Relaxed structures from a DFT study of H at the Σ3 (110) twist grain boundary in bcc Mo

They can include metastable forms and reference structures, such as a clean host or a free molecule. Learned potentials proposed many of the starting structures, and made any amorphous part.

A periodic cell (1 H and 155 Mo atoms), relaxed in r2SCAN with the first 24 atoms held:
156
Lattice="7.7178 5.4573 0 -7.7178 5.4573 0 -1.2939 -1.0299 29.1011" pbc="T T T"
Mo -3.859 4.106 0.008
Mo 3.859 4.106 0.008
Mo -3.859 6.834 0.008
Mo 3.859 6.834 0.008
Mo -1.278 2.285 0.075
Mo 1.276 3.164 0.08
Mo -1.278 5.014 0.075
Mo 6.44 5.014 0.075
Mo -6.442 5.892 0.08
Mo 1.276 5.893 0.08
Mo -1.278 7.742 0.075
Mo 1.276 8.621 0.08
Mo -3.873 1.317 26.81
Mo 1.288 2.204 26.816
Mo -3.873 4.046 26.81
Mo 3.845 4.046 26.81
Mo -6.43 4.932 26.816
Mo 1.288 4.933 26.816
Mo -3.873 6.774 26.81
Mo 1.288 7.661 26.816
Mo -1.293 0.379 26.88
Mo -1.293 3.108 26.88
Mo -1.293 5.836 26.88
Mo -1.293 8.565 26.88
Mo 0.002 1.366 2.289
Mo 2.577 2.281 2.278
Mo -2.572 3.184 2.277
Mo 0.002 4.094 2.291
Mo -5.141 5.009 2.277
Mo 2.576 5.008 2.275
Mo -2.572 5.913 2.278
Mo 5.147 5.913 2.277
Mo 0.003 6.824 2.288
Mo 2.577 7.737 2.278
Mo -2.571 8.642 2.277
Mo 0.003 9.551 2.291
Mo -1.284 2.283 4.51
Mo 1.291 3.187 4.508
Mo -3.853 4.1 4.504
Mo 3.864 4.1 4.505
Mo -1.283 5.014 4.506
Mo 6.435 5.013 4.51
Mo -6.425 5.916 4.509
Mo 1.291 5.916 4.51
Mo -3.856 6.827 4.503
Mo 3.861 6.827 4.5
Mo -1.284 7.74 4.51
Mo 1.292 8.645 4.509
Mo 0.007 1.374 6.744
Mo 2.582 2.283 6.741
Mo -2.57 3.195 6.736
Mo 0.003 4.1 6.743
Mo -5.14 5.014 6.747
Mo 2.581 5.012 6.742
Mo -2.571 5.921 6.746
Mo 5.15 5.924 6.746
Mo 0.004 6.832 6.742
Mo 2.584 7.743 6.744
Mo -2.571 8.651 6.737
Mo 0.006 9.56 6.739
Mo -1.278 2.287 8.979
Mo 1.296 3.198 8.967
Mo -3.855 4.106 8.987
Mo 3.861 4.1 8.983
Mo -1.283 5.019 8.974
Mo 6.434 5.015 8.966
Mo -6.42 5.922 8.975
Mo 1.296 5.924 8.967
Mo -3.85 6.84 8.975
Mo 3.864 6.835 8.979
Mo -1.274 7.756 8.98
Mo 1.293 8.651 8.973
Mo 0.012 1.386 11.186
Mo 2.564 2.271 11.224
Mo -2.566 3.194 11.193
Mo 0.014 4.113 11.187
Mo -5.141 5.032 11.222
Mo 2.582 5.021 11.2
Mo -2.569 5.924 11.194
Mo 5.156 5.922 11.2
Mo 0.005 6.835 11.186
Mo 2.578 7.748 11.201
Mo -2.565 8.656 11.201
Mo 0.032 9.596 11.213
Mo -1.254 2.309 13.361
Mo 1.281 3.146 13.374
Mo -3.847 4.086 13.426
Mo 3.862 4.089 13.449
Mo -1.268 5.047 13.384
Mo 6.481 5.063 13.386
Mo 1.282 5.917 13.399
Mo -1.264 7.775 13.377
Mo 1.294 8.665 13.38
Mo -3.863 6.798 13.473
Mo 3.863 6.808 13.451
H -7.161 5.33 14.399
Mo -5.206 5.817 15.618
Mo -0.028 1.312 15.662
Mo -2.594 2.193 15.733
Mo -5.147 3.076 15.733
Mo 2.558 3.086 15.741
Mo -0.015 4.023 15.666
Mo -2.609 4.918 15.738
Mo 5.112 4.917 15.732
Mo -0.012 6.747 15.687
Mo -2.611 7.638 15.717
Mo -0.029 9.455 15.686
Mo 2.566 5.807 15.75
Mo -1.3 0.368 17.923
Mo 1.258 2.195 17.915
Mo -1.303 3.098 17.931
Mo -3.892 4.017 17.924
Mo 3.845 4.007 17.945
Mo -6.446 4.928 17.913
Mo 1.265 4.925 17.939
Mo -1.31 5.825 17.927
Mo -3.894 6.737 17.915
Mo 3.844 6.738 17.945
Mo 1.262 7.651 17.936
Mo -1.31 8.55 17.933
Mo -0.018 1.284 20.146
Mo -0.02 4.015 20.148
Mo -5.168 5.832 20.146
Mo -0.019 9.475 20.146
Mo -2.589 2.2 20.151
Mo -5.165 3.105 20.151
Mo 2.555 3.098 20.152
Mo -2.592 4.93 20.151
Mo 5.132 4.927 20.155
Mo 2.554 5.83 20.156
Mo -0.02 6.744 20.152
Mo -2.589 7.651 20.157
Mo -1.3 0.38 22.392
Mo -3.872 1.294 22.387
Mo 1.268 2.197 22.386
Mo -1.301 3.109 22.392
Mo -3.873 4.024 22.385
Mo 3.845 4.021 22.388
Mo -6.449 4.926 22.386
Mo 1.269 4.924 22.388
Mo -1.301 5.837 22.392
Mo -3.873 6.751 22.386
Mo 1.268 7.656 22.386
Mo -1.302 8.567 22.393
Mo -0.014 1.298 24.614
Mo -2.582 2.201 24.612
Mo -5.157 3.116 24.603
Mo 2.56 3.116 24.603
Mo -7.731 4.027 24.614
Mo -0.013 4.027 24.613
Mo -2.582 4.929 24.613
Mo 5.136 4.93 24.614
Mo -5.158 5.845 24.602
Mo 2.56 5.845 24.602
Mo -0.012 6.755 24.613
Mo -2.582 7.659 24.612

A periodic cell (1 H and 156 Mo atoms), relaxed in r2SCAN with the first 24 atoms held:
157
Lattice="7.7178 5.4573 0 -7.7178 5.4573 0 -1.2939 -1.0299 29.1011" pbc="T T T"
Mo -3.859 4.106 0.008
Mo 3.859 4.106 0.008
Mo -3.859 6.834 0.008
Mo 3.859 6.834 0.008
Mo -1.278 2.285 0.075
Mo 1.276 3.164 0.08
Mo -1.278 5.014 0.075
Mo 6.44 5.014 0.075
Mo -6.442 5.892 0.08
Mo 1.276 5.893 0.08
Mo -1.278 7.742 0.075
Mo 1.276 8.621 0.08
Mo -3.873 1.317 26.81
Mo 1.288 2.204 26.816
Mo -3.873 4.046 26.81
Mo 3.845 4.046 26.81
Mo -6.43 4.932 26.816
Mo 1.288 4.933 26.816
Mo -3.873 6.774 26.81
Mo 1.288 7.661 26.816
Mo -1.293 0.379 26.88
Mo -1.293 3.108 26.88
Mo -1.293 5.836 26.88
Mo -1.293 8.565 26.88
Mo 0.002 1.359 2.284
Mo 2.577 2.274 2.271
Mo -2.572 3.177 2.271
Mo 0.002 4.088 2.284
Mo -5.141 5.002 2.271
Mo 2.576 5.002 2.271
Mo -2.572 5.906 2.271
Mo 5.146 5.906 2.271
Mo 0.002 6.816 2.284
Mo 2.577 7.731 2.271
Mo -2.572 8.635 2.271
Mo 0.002 9.545 2.284
Mo -1.284 2.271 4.499
Mo 1.291 3.175 4.498
Mo -3.855 4.087 4.492
Mo 3.863 4.087 4.493
Mo -1.284 4.999 4.498
Mo 6.434 4.999 4.499
Mo -6.426 5.903 4.498
Mo 1.291 5.903 4.498
Mo -3.855 6.816 4.492
Mo 3.862 6.816 4.493
Mo -1.284 7.728 4.499
Mo 1.291 8.632 4.498
Mo 0.005 1.356 6.726
Mo 2.58 2.264 6.727
Mo -2.571 3.176 6.725
Mo 0.005 4.085 6.726
Mo -5.138 4.993 6.726
Mo 2.58 4.994 6.726
Mo -2.571 5.905 6.725
Mo 5.147 5.905 6.725
Mo 0.005 6.814 6.725
Mo 2.58 7.723 6.726
Mo -2.571 8.634 6.725
Mo 0.005 9.543 6.726
Mo -1.283 2.266 8.953
Mo 1.294 3.17 8.952
Mo -3.853 4.083 8.96
Mo 3.863 4.082 8.959
Mo -1.283 4.994 8.953
Mo 6.436 4.996 8.953
Mo -6.423 5.9 8.954
Mo 1.294 5.898 8.952
Mo -3.854 6.812 8.959
Mo 3.863 6.811 8.958
Mo -1.281 7.725 8.953
Mo 1.293 8.628 8.954
Mo 0.007 1.352 11.168
Mo 2.584 2.262 11.187
Mo -2.57 3.165 11.179
Mo 0.01 4.076 11.162
Mo -5.137 4.991 11.182
Mo 2.579 4.992 11.181
Mo -2.565 5.899 11.179
Mo 5.148 5.898 11.18
Mo 0.007 6.81 11.163
Mo 2.579 7.722 11.181
Mo -2.569 8.631 11.177
Mo 0.009 9.542 11.165
Mo -1.26 4.975 13.347
Mo -1.272 2.269 13.378
Mo 1.286 3.152 13.381
Mo -3.856 4.062 13.446
Mo 6.445 5.017 13.377
Mo -6.432 5.884 13.384
Mo 1.285 5.883 13.376
Mo -3.853 6.796 13.444
Mo 3.861 6.8 13.447
Mo -1.26 7.777 13.353
Mo 1.283 8.616 13.38
Mo 3.864 4.072 13.45
H -1.737 6.389 14.665
Mo -0.002 1.315 15.682
Mo -2.585 2.218 15.746
Mo 0 4.026 15.683
Mo 5.131 4.965 15.747
Mo 2.572 5.842 15.749
Mo -0.004 6.765 15.687
Mo -0.007 9.505 15.681
Mo -5.146 3.109 15.751
Mo 2.57 3.117 15.754
Mo -2.599 4.93 15.764
Mo -5.142 5.843 15.754
Mo -2.612 7.734 15.777
Mo -1.291 0.394 17.949
Mo 1.276 2.219 17.949
Mo -1.291 3.121 17.948
Mo -6.441 4.947 17.946
Mo 1.276 4.948 17.948
Mo 1.273 7.675 17.944
Mo -3.868 4.029 17.962
Mo 3.847 4.039 17.964
Mo -1.296 5.852 17.952
Mo -3.868 6.761 17.963
Mo 3.851 6.763 17.958
Mo -1.293 8.585 17.951
Mo -0.009 1.305 20.164
Mo -2.577 2.217 20.17
Mo -5.155 3.121 20.17
Mo 2.563 3.121 20.17
Mo -0.01 4.034 20.163
Mo -2.578 4.945 20.171
Mo 5.139 4.948 20.17
Mo -5.155 5.849 20.171
Mo 2.561 5.852 20.17
Mo -0.009 6.763 20.163
Mo -2.579 7.676 20.171
Mo -0.008 9.491 20.164
Mo -1.293 0.393 22.405
Mo -3.865 1.306 22.398
Mo 1.275 2.21 22.398
Mo -1.293 3.122 22.404
Mo -3.865 4.035 22.398
Mo 3.852 4.036 22.399
Mo -6.442 4.939 22.397
Mo 1.275 4.938 22.398
Mo -1.293 5.851 22.405
Mo -3.866 6.764 22.399
Mo 1.275 7.667 22.398
Mo -1.293 8.58 22.404
Mo -0.009 1.305 24.619
Mo -2.577 2.208 24.619
Mo -5.154 3.123 24.608
Mo 2.564 3.123 24.608
Mo -7.727 4.033 24.619
Mo -0.009 4.034 24.62
Mo -2.578 4.937 24.619
Mo 5.14 4.937 24.619
Mo -5.154 5.852 24.608
Mo 2.564 5.852 24.608
Mo -0.009 6.762 24.619
Mo -2.578 7.666 24.619

A slab (1 H and 156 Mo atoms), relaxed in r2SCAN with the first 24 atoms held:
157
Lattice="7.7178 5.4573 0 -7.7178 5.4573 0 0 0 39.62" pbc="T T F"
Mo 1.286 2.173 17.513
Mo -3.873 4.019 17.513
Mo 3.845 4.019 17.513
Mo -6.432 4.901 17.513
Mo 1.286 4.902 17.513
Mo -3.873 6.747 17.513
Mo 3.845 6.748 17.513
Mo 1.286 7.63 17.513
Mo -1.294 3.096 17.575
Mo -1.294 5.824 17.575
Mo 6.424 5.825 17.575
Mo -1.294 8.553 17.575
Mo 2.565 3.096 19.814
Mo -5.153 5.824 19.814
Mo 2.565 5.825 19.814
Mo 2.565 8.553 19.814
Mo -0.017 2.171 19.882
Mo -2.57 4.021 19.882
Mo 5.148 4.021 19.882
Mo -0.017 4.9 19.882
Mo -2.57 6.75 19.882
Mo 5.148 6.75 19.882
Mo -0.017 7.628 19.882
Mo -0.017 10.357 19.882
H 1.657 1.653 5.398
Mo -0.018 1.293 6.476
Mo -2.578 2.187 6.498
Mo 2.553 3.111 6.477
Mo -0.026 4.038 6.502
Mo -2.584 4.917 6.495
Mo 5.135 4.917 6.511
Mo -5.139 5.805 6.483
Mo 2.564 5.817 6.499
Mo -0.009 6.738 6.496
Mo -2.579 7.638 6.509
Mo 2.56 8.559 6.501
Mo -0.001 9.458 6.507
Mo 1.276 2.188 8.613
Mo -1.297 3.096 8.623
Mo -3.864 4.003 8.625
Mo 3.853 4.013 8.625
Mo -6.438 4.914 8.616
Mo 1.279 4.918 8.621
Mo -1.293 5.823 8.626
Mo 6.417 5.826 8.625
Mo -3.865 6.733 8.614
Mo 3.851 6.735 8.623
Mo 1.281 7.643 8.622
Mo -1.293 8.552 8.623
Mo -0.008 1.276 10.856
Mo -2.578 2.186 10.861
Mo 2.565 3.095 10.857
Mo -0.008 4.004 10.859
Mo -2.579 4.915 10.86
Mo 5.139 4.915 10.858
Mo -5.154 5.827 10.857
Mo 2.565 5.824 10.861
Mo -0.009 6.734 10.86
Mo -2.579 7.644 10.86
Mo 2.566 8.553 10.861
Mo -0.007 9.463 10.859
Mo 1.278 2.183 13.091
Mo -1.292 3.096 13.096
Mo -3.865 4.009 13.091
Mo 3.853 4.008 13.091
Mo -6.44 4.913 13.09
Mo 1.277 4.911 13.09
Mo -1.294 5.825 13.098
Mo 6.425 5.824 13.097
Mo -3.865 6.737 13.09
Mo 3.854 6.736 13.091
Mo 1.277 7.641 13.092
Mo -1.294 8.554 13.098
Mo -0.009 1.279 15.316
Mo -2.578 2.184 15.316
Mo 2.565 3.096 15.304
Mo -0.009 4.008 15.316
Mo -2.578 4.913 15.315
Mo 5.139 4.913 15.316
Mo -5.152 5.825 15.305
Mo 2.565 5.824 15.305
Mo -0.009 6.736 15.315
Mo -2.578 7.642 15.316
Mo 2.565 8.554 15.304
Mo -0.009 9.465 15.316
Mo 1.281 1.279 22.077
Mo -1.293 3.096 22.089
Mo 1.281 4.008 22.077
Mo -3.868 4.913 22.077
Mo 3.849 4.913 22.077
Mo -1.293 5.825 22.089
Mo 6.424 5.825 22.089
Mo 1.281 6.737 22.077
Mo -3.868 7.641 22.077
Mo 3.849 7.641 22.077
Mo -1.293 8.553 22.089
Mo 1.281 9.465 22.077
Mo -0.006 2.184 24.304
Mo 2.566 3.096 24.298
Mo -2.581 4.008 24.304
Mo 5.136 4.008 24.304
Mo -0.005 4.912 24.304
Mo -5.152 5.825 24.298
Mo 2.566 5.825 24.298
Mo -2.581 6.737 24.304
Mo 5.136 6.737 24.304
Mo -0.005 7.641 24.304
Mo 2.566 8.553 24.298
Mo -0.005 10.37 24.304
Mo 1.281 1.276 26.533
Mo -1.293 3.096 26.534
Mo 1.281 4.005 26.533
Mo -3.867 4.916 26.533
Mo 3.85 4.916 26.533
Mo -1.293 5.825 26.534
Mo 6.424 5.825 26.534
Mo 1.281 6.734 26.533
Mo -3.867 7.645 26.533
Mo 3.85 7.645 26.533
Mo -1.293 8.553 26.534
Mo 1.281 9.462 26.533
Mo -0.007 2.186 28.763
Mo 2.566 3.096 28.761
Mo -2.579 4.006 28.763
Mo 5.139 4.006 28.763
Mo -0.007 4.915 28.763
Mo -5.152 5.825 28.761
Mo 2.566 5.825 28.761
Mo -2.579 6.735 28.763
Mo 5.139 6.735 28.763
Mo -0.007 7.644 28.763
Mo 2.566 8.553 28.761
Mo -0.007 10.372 28.763
Mo 1.279 1.277 31.005
Mo -1.293 3.096 31.004
Mo 1.279 4.006 31.005
Mo -3.866 4.915 31.005
Mo 3.852 4.915 31.005
Mo -1.293 5.825 31.004
Mo 6.424 5.825 31.004
Mo 1.279 6.734 31.005
Mo -3.866 7.644 31.005
Mo 3.852 7.644 31.005
Mo -1.293 8.553 31.004
Mo 1.279 9.463 31.005
Mo -0.007 2.186 33.131
Mo 2.565 3.096 33.131
Mo -2.579 4.006 33.131
Mo 5.138 4.007 33.131
Mo -0.007 4.915 33.131
Mo -5.152 5.825 33.131
Mo 2.565 5.825 33.131
Mo -2.58 6.735 33.131
Mo 5.138 6.735 33.131
Mo -0.007 7.643 33.131
Mo 2.566 8.553 33.131
Mo -0.006 10.372 33.131

A slab (1 H and 156 Mo atoms), relaxed in r2SCAN with the first 24 atoms held:
157
Lattice="7.7178 5.4573 0 -7.7178 5.4573 0 0 0 39.62" pbc="T T F"
Mo 1.286 2.173 17.513
Mo -3.873 4.019 17.513
Mo 3.845 4.019 17.513
Mo -6.432 4.901 17.513
Mo 1.286 4.902 17.513
Mo -3.873 6.747 17.513
Mo 3.845 6.748 17.513
Mo 1.286 7.63 17.513
Mo -1.294 3.096 17.575
Mo -1.294 5.824 17.575
Mo 6.424 5.825 17.575
Mo -1.294 8.553 17.575
Mo 2.565 3.096 19.814
Mo -5.153 5.824 19.814
Mo 2.565 5.825 19.814
Mo 2.565 8.553 19.814
Mo -0.017 2.171 19.882
Mo -2.57 4.021 19.882
Mo 5.148 4.021 19.882
Mo -0.017 4.9 19.882
Mo -2.57 6.75 19.882
Mo 5.148 6.75 19.882
Mo -0.017 7.628 19.882
Mo -0.017 10.357 19.882
H -3.487 6.2 5.4
Mo -0.005 1.28 6.498
Mo -2.584 2.191 6.5
Mo 2.547 3.127 6.502
Mo -0.011 4.011 6.493
Mo -2.563 4.893 6.483
Mo 5.138 4.905 6.497
Mo -5.162 5.838 6.476
Mo 2.565 5.828 6.496
Mo -0.006 6.732 6.508
Mo -2.594 7.659 6.476
Mo 2.573 8.549 6.507
Mo -0.012 9.466 6.509
Mo 1.276 2.187 8.621
Mo -1.291 3.094 8.627
Mo -3.865 4.005 8.615
Mo 3.852 4.01 8.621
Mo -6.446 4.917 8.622
Mo 1.28 4.913 8.624
Mo -1.292 5.823 8.615
Mo 6.425 5.826 8.624
Mo -3.868 6.737 8.613
Mo 3.854 6.734 8.621
Mo 1.28 7.643 8.621
Mo -1.293 8.561 8.626
Mo -0.007 1.276 10.861
Mo -2.578 2.186 10.86
Mo 2.566 3.096 10.86
Mo -0.008 4.005 10.859
Mo -2.58 4.918 10.856
Mo 5.139 4.916 10.86
Mo -5.152 5.824 10.857
Mo 2.565 5.825 10.86
Mo -0.008 6.734 10.86
Mo -2.579 7.643 10.855
Mo 2.567 8.554 10.859
Mo -0.008 9.463 10.858
Mo 1.278 2.184 13.09
Mo -1.294 3.097 13.098
Mo -3.864 4.009 13.09
Mo 3.853 4.008 13.09
Mo -6.439 4.912 13.091
Mo 1.277 4.912 13.091
Mo -1.294 5.824 13.096
Mo 6.425 5.824 13.097
Mo -3.864 6.737 13.091
Mo 3.853 6.738 13.092
Mo 1.277 7.641 13.091
Mo -1.294 8.553 13.097
Mo -0.008 1.279 15.316
Mo -2.578 2.184 15.315
Mo 2.565 3.096 15.305
Mo -0.009 4.008 15.315
Mo -2.578 4.913 15.316
Mo 5.139 4.912 15.316
Mo -5.152 5.824 15.304
Mo 2.565 5.824 15.304
Mo -0.009 6.737 15.316
Mo -2.578 7.641 15.316
Mo 2.565 8.553 15.305
Mo -0.009 9.465 15.316
Mo 1.281 1.279 22.078
Mo -1.293 3.096 22.089
Mo 1.281 4.008 22.078
Mo -3.868 4.913 22.078
Mo 3.849 4.913 22.078
Mo -1.294 5.825 22.089
Mo 6.424 5.825 22.09
Mo 1.281 6.737 22.078
Mo -3.868 7.641 22.078
Mo 3.849 7.641 22.078
Mo -1.294 8.553 22.089
Mo 1.281 9.465 22.078
Mo -0.006 2.184 24.305
Mo 2.566 3.096 24.299
Mo -2.581 4.008 24.305
Mo 5.136 4.008 24.305
Mo -0.005 4.912 24.305
Mo -5.152 5.825 24.299
Mo 2.565 5.825 24.299
Mo -2.581 6.737 24.305
Mo 5.136 6.737 24.305
Mo -0.006 7.641 24.305
Mo 2.566 8.553 24.299
Mo -0.006 10.37 24.305
Mo 1.281 1.276 26.535
Mo -1.293 3.096 26.535
Mo 1.281 4.005 26.535
Mo -3.868 4.916 26.535
Mo 3.85 4.916 26.535
Mo -1.293 5.825 26.535
Mo 6.424 5.825 26.535
Mo 1.281 6.733 26.535
Mo -3.868 7.645 26.535
Mo 3.85 7.645 26.535
Mo -1.293 8.553 26.535
Mo 1.281 9.462 26.535
Mo -0.007 2.186 28.765
Mo 2.566 3.096 28.763
Mo -2.579 4.006 28.765
Mo 5.139 4.006 28.765
Mo -0.008 4.915 28.765
Mo -5.152 5.825 28.763
Mo 2.566 5.825 28.763
Mo -2.579 6.735 28.765
Mo 5.139 6.735 28.765
Mo -0.008 7.643 28.765
Mo 2.566 8.553 28.763
Mo -0.007 10.372 28.765
Mo 1.279 1.277 31.007
Mo -1.293 3.096 31.006
Mo 1.279 4.006 31.007
Mo -3.866 4.915 31.007
Mo 3.852 4.915 31.007
Mo -1.293 5.825 31.006
Mo 6.424 5.825 31.006
Mo 1.279 6.734 31.007
Mo -3.866 7.644 31.007
Mo 3.852 7.644 31.007
Mo -1.293 8.553 31.006
Mo 1.279 9.463 31.007
Mo -0.007 2.186 33.133
Mo 2.566 3.096 33.134
Mo -2.58 4.006 33.133
Mo 5.138 4.006 33.133
Mo -0.007 4.914 33.133
Mo -5.152 5.825 33.134
Mo 2.566 5.825 33.134
Mo -2.58 6.735 33.133
Mo 5.138 6.735 33.133
Mo -0.007 7.643 33.133
Mo 2.566 8.553 33.134
Mo -0.007 10.372 33.133
